Relaxed structures from a DFT study of interstitial Zn at the 90° Shockley partial in Si (Fd-3m)

They can include metastable forms and reference structures, such as a clean host or a free molecule. Learned potentials proposed many of the starting structures, and made any amorphous part.

The defect in the dipole's cell (Si576Zn, charge +1, net moment 1 μB), relaxed in r2SCAN:
577
Lattice="18.8602 -18.9094 0.0129 21.0645 18.9094 -0.0214 0 0 15.3992" pbc="T T T"
Si 19.645 -16.151 0.017
Si 21.832 -15.349 0.018
Si 15.076 -12.996 0.013
Si 21.74 -12.992 0.013
Si 17.297 -12.204 0.015
Si 23.925 -12.163 0.012
Si 10.553 -9.859 0.014
Si 17.261 -9.84 0.012
Si 23.899 -9.821 0.009
Si 19.486 -9.059 0.011
Si 19.51 -6.701 0.012
Si 26.127 -6.7 0.002
Si 8.26 -5.884 0.009
Si 15.07 -5.897 0.005
Si 21.736 -5.917 0.01
Si 28.341 -5.938 0.023
Si 21.825 -3.564 0.011
Si 28.387 -3.592 0.037
Si 15.166 -3.531 0.005
Si 3.683 -2.759 0.018
Si 17.439 -2.758 0.006
Si 24.055 -2.79 0.007
Si 17.731 -0.409 0.014
Si 1.087 0.396 0.028
Si 19.968 0.397 -0.003
Si 20.254 2.746 0.008
Si 34.028 2.708 0.011
Si 7.341 2.789 0.001
Si 13.743 2.893 0.017
Si 29.33 3.448 0.046
Si 22.503 3.544 0.008
Si 15.952 3.603 0.008
Si 36.237 3.551 0.002
Si 16.015 5.938 0.01
Si 22.615 5.902 0.004
Si 29.367 5.865 0.015
Si 18.226 6.708 0.003
Si 24.858 6.679 0.006
Si 31.622 6.651 -0.004
Si 24.892 9.046 0.002
Si 11.644 9.061 -0.009
Si 18.249 9.054 0.004
Si 13.85 9.821 0.024
Si 20.457 9.846 -0.002
Si 27.128 9.828 0.012
Si 20.425 12.202 -0.005
Si 27.104 12.204 0
Si 16.026 12.931 -0.011
Si 22.633 12.993 -0.006
Si 22.54 15.351 -0.009
Si 18.114 16.129 -0.012
Si 30.603 -2.866 0.143
Si 3.352 -0.4 0.079
Si 7.63 0.427 0.071
Si 13.83 12.154 0.056
Si 13.347 0.611 0.263
Si 31.174 -0.631 0.649
Si 11.134 0.615 1.255
Si 33.385 -0.603 1.668
Si 11.719 -3.425 1.806
Si 10.578 2.867 1.76
Si 16.331 -16.146 1.94
Si 18.531 -15.345 1.943
Si 18.426 -12.989 1.938
Si 25.026 -12.96 1.923
Si 13.903 -12.254 1.936
Si 20.633 -12.2 1.936
Si 13.895 -9.862 1.929
Si 20.597 -9.845 1.933
Si 27.188 -9.82 1.908
Si 16.134 -9.064 1.939
Si 29.406 -9.098 1.926
Si 9.432 -9.042 1.941
Si 22.806 -9.047 1.935
Si 29.402 -6.777 1.934
Si 16.164 -6.688 1.942
Si 22.83 -6.698 1.934
Si 9.436 -6.637 1.929
Si 18.411 -5.911 1.939
Si 25.046 -5.919 1.928
Si 11.687 -5.825 1.869
Si 25.128 -3.568 1.932
Si 4.836 -3.536 1.947
Si 18.51 -3.548 1.943
Si 33.755 -2.9 1.926
Si 20.759 -2.758 1.936
Si 14.055 -2.703 1.909
Si 21.013 -0.404 1.927
Si 27.58 -0.439 1.892
Si 23.272 0.393 1.897
Si 37.721 0.404 1.915
Si 23.604 2.738 1.924
Si 4.078 2.759 1.933
Si 16.964 2.753 1.938
Si 32.746 3.39 1.927
Si 19.19 3.545 1.935
Si 25.898 3.493 1.933
Si 6.229 3.607 1.904
Si 12.712 3.729 1.922
Si 32.727 5.805 1.919
Si 19.296 5.899 1.93
Si 25.985 5.87 1.92
Si 12.735 6.036 1.931
Si 14.95 6.736 1.935
Si 21.52 6.696 1.929
Si 8.343 6.766 1.862
Si 28.267 9.031 1.936
Si 14.955 9.064 1.945
Si 21.556 9.056 1.926
Si 17.155 9.842 1.93
Si 23.78 9.845 1.925
Si 17.122 12.185 1.928
Si 23.757 12.209 1.922
Si 19.313 12.984 1.921
Si 25.98 13.007 1.925
Si 19.217 15.335 1.914
Si 21.402 16.141 1.915
Si 21.09 18.5 1.925
Si 31.595 -6.012 2.017
Si 27.346 -2.799 1.957
Si 7.059 -2.707 1.955
Si 14.526 -0.374 2.01
Si 4.482 0.413 1.999
Si 16.743 0.4 1.963
Si 30.397 2.646 2.031
Si 28.248 6.63 1.962
Si 31.578 -3.685 2.085
Si 6.794 -0.341 2.106
Si 29.812 0.327 2.317
Si 11.233 -0.343 3.462
Si 34.27 0.343 3.687
Si 9.469 3.682 3.695
Si 26.089 -9.074 3.84
Si 12.777 -9.033 3.846
Si 12.792 -6.633 3.824
Si 10.659 -2.65 3.753
Si 24.285 -0.412 3.833
Si 36.58 -0.419 3.783
Si 1.109 0.404 3.845
Si 26.5 0.377 3.79
Si 33.994 2.707 3.829
Si 13.684 2.782 3.828
Si 36.218 3.534 3.834
Si 22.626 5.903 3.849
Si 9.451 6.007 3.764
Si 24.873 6.682 3.845
Si 24.911 9.059 3.844
Si 20.416 12.191 3.847
Si 27.148 12.251 3.845
Si 22.622 12.983 3.845
Si 22.523 15.339 3.839
Si 18.113 16.143 3.835
Si 19.651 -16.148 3.868
Si 21.836 -15.343 3.869
Si 15.069 -13.01 3.857
Si 21.736 -12.994 3.862
Si 17.292 -12.214 3.86
Si 23.928 -12.197 3.858
Si 10.549 -9.871 3.861
Si 23.89 -9.854 3.856
Si 17.264 -9.85 3.859
Si 19.489 -9.063 3.858
Si 19.519 -6.703 3.858
Si 26.091 -6.747 3.852
Si 28.305 -6.044 3.854
Si 15.053 -5.872 3.864
Si 21.743 -5.909 3.858
Si 8.323 -5.805 3.863
Si 28.327 -3.736 3.866
Si 21.842 -3.554 3.855
Si 34.822 -3.615 3.88
Si 15.123 -3.495 3.871
Si 8.311 -3.39 3.853
Si 3.658 -2.768 3.863
Si 24.069 -2.765 3.853
Si 17.415 -2.746 3.87
Si 3.339 -0.408 3.869
Si 17.71 -0.396 3.928
Si 13.429 0.424 3.902
Si 19.976 0.396 3.885
Si 20.264 2.746 3.858
Si 26.983 2.7 3.883
Si 7.296 2.892 3.856
Si 22.515 3.54 3.851
Si 15.9 3.552 3.858
Si 29.36 5.819 3.911
Si 15.992 5.903 3.859
Si 31.611 6.634 3.853
Si 18.208 6.685 3.854
Si 11.643 6.772 3.852
Si 18.239 9.035 3.85
Si 11.639 9.092 3.859
Si 13.856 9.815 3.876
Si 20.446 9.835 3.851
Si 27.15 9.859 3.853
Si 13.843 12.138 3.907
Si 16.022 12.952 3.86
Si 30.462 -2.877 4.02
Si 29.321 3.419 3.978
Si 7.705 0.602 4.122
Si 29.902 -0.633 4.545
Si 9.908 0.607 5.124
Si 27.689 -0.621 5.527
Si 10.445 2.851 5.628
Si 11.709 -3.436 5.739
Si 33.42 -0.436 5.71
Si 37.704 0.395 5.704
Si 8.357 6.746 5.715
Si 21.109 18.507 5.741
Si 16.305 -16.156 5.785
Si 18.512 -15.357 5.791
Si 18.416 -12.999 5.789
Si 25.024 -12.946 5.796
Si 13.944 -12.207 5.782
Si 20.624 -12.21 5.788
Si 20.588 -9.854 5.786
Si 13.916 -9.831 5.769
Si 27.194 -9.83 5.761
Si 22.796 -9.063 5.781
Si 29.399 -9.066 5.794
Si 9.431 -9.048 5.788
Si 16.152 -9.049 5.781
Si 16.18 -6.682 5.778
Si 22.815 -6.717 5.783
Si 29.396 -6.744 5.802
Si 9.434 -6.647 5.784
Si 31.601 -6.005 5.84
Si 18.424 -5.908 5.782
Si 25.025 -5.948 5.777
Si 11.681 -5.833 5.763
Si 4.821 -3.553 5.779
Si 25.085 -3.613 5.782
Si 18.529 -3.55 5.781
Si 27.294 -2.902 5.771
Si 20.778 -2.754 5.783
Si 33.706 -2.798 5.781
Si 7.029 -2.71 5.769
Si 14.015 -2.697 5.819
Si 21.058 -0.405 5.795
Si 4.322 0.407 5.82
Si 23.297 0.402 5.78
Si 16.95 2.747 5.787
Si 4.082 2.771 5.782
Si 23.596 2.751 5.783
Si 19.185 3.537 5.78
Si 25.869 3.529 5.786
Si 32.862 3.509 5.784
Si 6.238 3.629 5.8
Si 12.657 3.584 5.755
Si 12.702 5.929 5.763
Si 19.294 5.896 5.778
Si 25.972 5.894 5.779
Si 32.787 5.882 5.773
Si 14.915 6.694 5.784
Si 21.522 6.687 5.775
Si 28.229 6.662 5.806
Si 14.938 9.033 5.797
Si 21.556 9.047 5.773
Si 28.26 9.048 5.784
Si 17.145 9.813 5.775
Si 23.781 9.832 5.771
Si 17.123 12.155 5.77
Si 23.753 12.197 5.766
Si 19.308 12.984 5.769
Si 25.973 12.992 5.768
Si 19.219 15.341 5.763
Si 21.407 16.144 5.764
Si 31.581 -3.683 5.891
Si 6.529 -0.376 5.882
Si 14.26 -0.335 5.949
Si 16.581 0.406 5.851
Si 30.64 2.678 5.884
Si 31.238 0.371 6.167
Si 9.814 -0.374 7.309
Si 26.769 0.334 7.543
Si 10.408 -2.682 7.596
Si 24.448 -0.414 7.645
Si 34.523 0.37 7.597
Si 9.465 3.675 7.587
Si 9.442 5.997 7.641
Si 19.645 -16.151 7.716
Si 21.833 -15.349 7.717
Si 15.075 -12.996 7.712
Si 21.741 -12.992 7.713
Si 17.296 -12.202 7.715
Si 23.925 -12.163 7.712
Si 10.551 -9.864 7.714
Si 17.264 -9.838 7.712
Si 23.899 -9.821 7.709
Si 12.787 -9.053 7.696
Si 19.489 -9.054 7.711
Si 26.107 -9.04 7.686
Si 12.815 -6.667 7.674
Si 19.519 -6.693 7.712
Si 26.127 -6.701 7.702
Si 8.26 -5.885 7.708
Si 15.07 -5.897 7.705
Si 21.746 -5.904 7.709
Si 28.339 -5.934 7.723
Si 28.384 -3.589 7.732
Si 34.813 -3.638 7.679
Si 8.185 -3.511 7.697
Si 15.167 -3.531 7.705
Si 21.85 -3.546 7.711
Si 3.683 -2.759 7.717
Si 17.44 -2.758 7.706
Si 24.085 -2.755 7.704
Si 17.737 -0.409 7.716
Si 36.731 -0.414 7.659
Si 1.089 0.396 7.726
Si 19.977 0.396 7.7
Si 20.258 2.745 7.708
Si 27.025 2.693 7.668
Si 34.021 2.704 7.71
Si 7.341 2.789 7.7
Si 13.742 2.894 7.717
Si 29.332 3.434 7.739
Si 22.507 3.542 7.708
Si 36.23 3.549 7.701
Si 15.951 3.604 7.708
Si 29.365 5.831 7.717
Si 16.015 5.939 7.709
Si 22.617 5.901 7.704
Si 31.612 6.644 7.696
Si 11.645 6.74 7.683
Si 18.225 6.708 7.703
Si 24.861 6.678 7.706
Si 24.893 9.045 7.702
Si 11.643 9.063 7.691
Si 18.249 9.053 7.703
Si 13.85 9.82 7.722
Si 20.457 9.846 7.697
Si 27.129 9.826 7.711
Si 20.425 12.202 7.694
Si 27.104 12.202 7.699
Si 16.023 12.936 7.686
Si 22.633 12.992 7.693
Si 22.54 15.351 7.69
Si 18.109 16.131 7.685
Si 30.597 -2.858 7.849
Si 3.353 -0.4 7.779
Si 7.63 0.426 7.77
Si 13.829 12.152 7.752
Si 13.344 0.612 7.963
Si 31.143 -0.616 8.347
Si 11.132 0.616 8.955
Si 33.345 -0.612 9.354
Si 11.719 -3.425 9.505
Si 10.577 2.867 9.46
Si 16.331 -16.147 9.636
Si 18.531 -15.345 9.641
Si 18.427 -12.989 9.636
Si 25.025 -12.96 9.622
Si 13.902 -12.254 9.635
Si 20.634 -12.198 9.636
Si 13.895 -9.862 9.628
Si 20.599 -9.843 9.633
Si 27.187 -9.82 9.608
Si 16.135 -9.063 9.638
Si 29.403 -9.095 9.627
Si 9.432 -9.041 9.64
Si 22.807 -9.043 9.635
Si 29.399 -6.775 9.634
Si 16.167 -6.687 9.641
Si 22.834 -6.693 9.633
Si 9.436 -6.637 9.628
Si 18.414 -5.909 9.638
Si 25.05 -5.911 9.627
Si 11.687 -5.824 9.568
Si 25.14 -3.559 9.63
Si 4.835 -3.536 9.646
Si 18.517 -3.545 9.642
Si 33.753 -2.902 9.622
Si 20.768 -2.754 9.633
Si 14.055 -2.702 9.608
Si 21.046 -0.403 9.618
Si 27.613 -0.428 9.587
Si 23.321 0.389 9.572
Si 37.721 0.403 9.606
Si 23.619 2.738 9.621
Si 4.078 2.759 9.632
Si 16.964 2.754 9.637
Si 32.739 3.388 9.625
Si 19.19 3.545 9.634
Si 25.911 3.494 9.612
Si 6.228 3.607 9.604
Si 12.711 3.729 9.622
Si 32.726 5.803 9.616
Si 19.296 5.9 9.629
Si 25.989 5.87 9.619
Si 12.734 6.036 9.63
Si 14.949 6.737 9.634
Si 21.52 6.695 9.628
Si 8.343 6.766 9.562
Si 28.268 9.03 9.635
Si 14.955 9.063 9.643
Si 21.556 9.055 9.625
Si 17.155 9.842 9.627
Si 23.781 9.844 9.624
Si 17.122 12.184 9.622
Si 23.757 12.209 9.621
Si 19.313 12.985 9.619
Si 25.98 13.007 9.623
Si 19.217 15.335 9.609
Si 21.401 16.14 9.612
Si 21.09 18.499 9.622
Si 31.595 -6.023 9.714
Si 27.356 -2.785 9.658
Si 7.058 -2.707 9.655
Si 14.525 -0.374 9.709
Si 4.482 0.413 9.699
Si 16.742 0.4 9.66
Si 30.39 2.651 9.722
Si 28.251 6.631 9.654
Si 31.583 -3.7 9.772
Si 6.794 -0.341 9.806
Si 29.813 0.346 9.996
Si 11.232 -0.343 11.162
Si 34.274 0.338 11.356
Si 9.468 3.682 11.395
Si 26.09 -9.07 11.54
Si 12.778 -9.031 11.545
Si 12.792 -6.632 11.523
Si 10.659 -2.65 11.453
Si 24.3 -0.409 11.534
Si 36.584 -0.42 11.476
Si 1.107 0.404 11.543
Si 26.516 0.387 11.48
Si 33.997 2.702 11.518
Si 13.684 2.782 11.527
Si 22.519 3.539 11.544
Si 36.22 3.532 11.531
Si 22.627 5.902 11.548
Si 9.45 6.007 11.464
Si 31.613 6.637 11.549
Si 24.874 6.683 11.541
Si 18.238 9.035 11.549
Si 24.91 9.059 11.544
Si 20.416 12.191 11.545
Si 27.147 12.252 11.544
Si 22.622 12.983 11.544
Si 22.522 15.339 11.538
Si 18.117 16.142 11.533
Si 19.651 -16.147 11.566
Si 21.836 -15.343 11.569
Si 15.069 -13.011 11.555
Si 21.737 -12.993 11.561
Si 17.293 -12.214 11.559
Si 23.928 -12.195 11.557
Si 10.55 -9.868 11.56
Si 23.891 -9.852 11.556
Si 17.264 -9.85 11.558
Si 19.49 -9.062 11.558
Si 19.521 -6.702 11.557
Si 26.092 -6.742 11.552
Si 28.306 -6.037 11.557
Si 15.054 -5.871 11.563
Si 21.745 -5.907 11.557
Si 8.323 -5.804 11.562
Si 28.33 -3.726 11.567
Si 21.847 -3.552 11.554
Si 34.83 -3.625 11.565
Si 15.124 -3.494 11.569
Si 8.311 -3.389 11.553
Si 3.657 -2.768 11.562
Si 24.075 -2.761 11.551
Si 17.417 -2.745 11.566
Si 3.338 -0.408 11.568
Si 17.714 -0.396 11.621
Si 13.428 0.424 11.601
Si 19.983 0.395 11.569
Si 20.267 2.746 11.555
Si 26.986 2.709 11.574
Si 7.295 2.891 11.556
Si 15.9 3.552 11.557
Si 29.361 5.829 11.61
Si 15.992 5.904 11.559
Si 18.208 6.686 11.552
Si 11.642 6.772 11.552
Si 11.639 9.092 11.558
Si 13.857 9.811 11.576
Si 20.446 9.835 11.55
Si 27.15 9.861 11.55
Si 13.845 12.133 11.605
Si 16.025 12.945 11.556
Si 30.477 -2.89 11.708
Si 29.321 3.431 11.665
Si 7.705 0.601 11.822
Si 29.947 -0.635 12.183
Si 9.907 0.606 12.824
Si 27.705 -0.599 13.228
Si 10.445 2.85 13.328
Si 11.709 -3.435 13.438
Si 33.5 -0.466 13.399
Si 37.704 0.395 13.4
Si 8.358 6.747 13.414
Si 21.109 18.507 13.44
Si 16.307 -16.156 13.482
Si 18.514 -15.357 13.49
Si 18.417 -12.998 13.488
Si 25.024 -12.945 13.495
Si 13.948 -12.206 13.48
Si 20.626 -12.208 13.487
Si 20.589 -9.853 13.486
Si 13.917 -9.83 13.468
Si 27.195 -9.829 13.46
Si 22.798 -9.06 13.48
Si 29.401 -9.067 13.494
Si 9.431 -9.046 13.486
Si 16.152 -9.049 13.48
Si 16.179 -6.683 13.477
Si 22.817 -6.713 13.483
Si 29.399 -6.744 13.501
Si 9.435 -6.645 13.484
Si 31.607 -6.009 13.539
Si 18.423 -5.909 13.48
Si 25.03 -5.94 13.478
Si 11.682 -5.832 13.462
Si 4.82 -3.553 13.478
Si 18.525 -3.551 13.479
Si 25.09 -3.602 13.482
Si 27.306 -2.89 13.483
Si 20.773 -2.757 13.478
Si 33.725 -2.824 13.477
Si 7.029 -2.71 13.469
Si 14.016 -2.696 13.518
Si 21.043 -0.406 13.488
Si 4.321 0.406 13.52
Si 16.584 0.406 13.546
Si 23.275 0.403 13.463
Si 16.951 2.748 13.485
Si 23.591 2.75 13.482
Si 4.082 2.771 13.481
Si 19.186 3.538 13.477
Si 25.862 3.532 13.471
Si 32.884 3.515 13.48
Si 6.238 3.629 13.5
Si 12.658 3.583 13.454
Si 12.703 5.928 13.462
Si 19.294 5.896 13.476
Si 25.971 5.898 13.479
Si 32.79 5.888 13.469
Si 14.916 6.693 13.484
Si 21.521 6.687 13.473
Si 28.226 6.671 13.499
Si 14.938 9.032 13.498
Si 21.556 9.047 13.472
Si 28.258 9.055 13.483
Si 17.146 9.812 13.475
Si 23.781 9.832 13.471
Si 17.125 12.153 13.47
Si 23.752 12.197 13.466
Si 19.309 12.983 13.469
Si 25.973 12.992 13.468
Si 19.221 15.34 13.462
Si 21.408 16.144 13.464
Si 31.589 -3.686 13.585
Si 6.528 -0.376 13.582
Si 14.262 -0.335 13.647
Si 30.65 2.693 13.563
Si 31.317 0.363 13.797
Si 9.814 -0.374 15.008
Zn 29.118 0.768 15.053
Si 10.408 -2.682 15.295
Si 26.629 0.322 15.264
Si 34.541 0.377 15.3
Si 9.465 3.675 15.287
Si 9.442 5.997 15.341
Si 12.789 -9.05 15.395
Si 26.107 -9.04 15.385
Si 12.815 -6.666 15.373
Si 34.82 -3.645 15.386
Si 8.186 -3.511 15.397
Si 24.324 -0.453 15.362
Si 36.745 -0.415 15.363
Si 26.991 2.703 15.371
Si 11.646 6.738 15.382
